Relaxed structures: R-3m CuGaO2(01-12) on Fm-3m MgO(100)

1 cell of CuGaO2(01-12) on 2 of MgO(100), with [2-1-10] along [011]; the film is strained by +0.0% and −1.0% in the plane and +0.7% along its normal. The learned potential PET-MAD placed the film on the substrate, for up to three pairs of terminations. DFT then relaxed up to 6 Å on each side of the interface, with the rest of the substrate held and the rest of the film rigid, and the same atoms of each slab alone.

The strained slab of R-3m CuGaO2(01-12) alone (9 Cu, 9 Ga and 18 O atoms), relaxed in r2SCAN+rVV10:
36
Lattice="2.9591 0 0 0 5.9181 0 0 0 34.56" pbc="T T F"
O 0.003 3.147 6.879
Cu 0.003 1.395 7.464
Ga 1.482 4.15 7.478
O 0.003 5.501 7.87
O 1.482 3.869 9.389
Cu 1.483 2.11 9.915
Ga 0.003 5.088 9.854
O 1.482 0.345 10.401
O 0.003 4.577 11.79
Cu 0.003 2.812 12.329
Ga 1.482 5.771 12.329
O 0.004 1.05 12.87
O 1.482 5.301 14.265
Ga 0.003 0.579 14.804
Cu 1.483 3.537 14.803
O 1.483 1.776 15.344
O 0.002 0.108 16.74
Ga 1.482 1.304 17.278
Cu 0.003 4.263 17.278
O 0.004 2.502 17.819
O 1.482 0.834 19.214
Ga 0.003 2.03 19.753
Cu 1.483 4.989 19.752
O 1.483 3.227 20.293
O 0.002 1.56 21.689
Ga 1.482 2.756 22.227
Cu 0.003 5.715 22.227
O 0.004 3.953 22.767
O 1.483 2.264 24.152
Cu 1.484 0.5 24.644
Ga 0.003 3.439 24.707
O 1.484 4.656 25.164
O 0.003 3.03 26.686
Cu 0.004 1.218 27.104
Ga 1.482 4.382 27.08
O 0.002 5.378 27.691
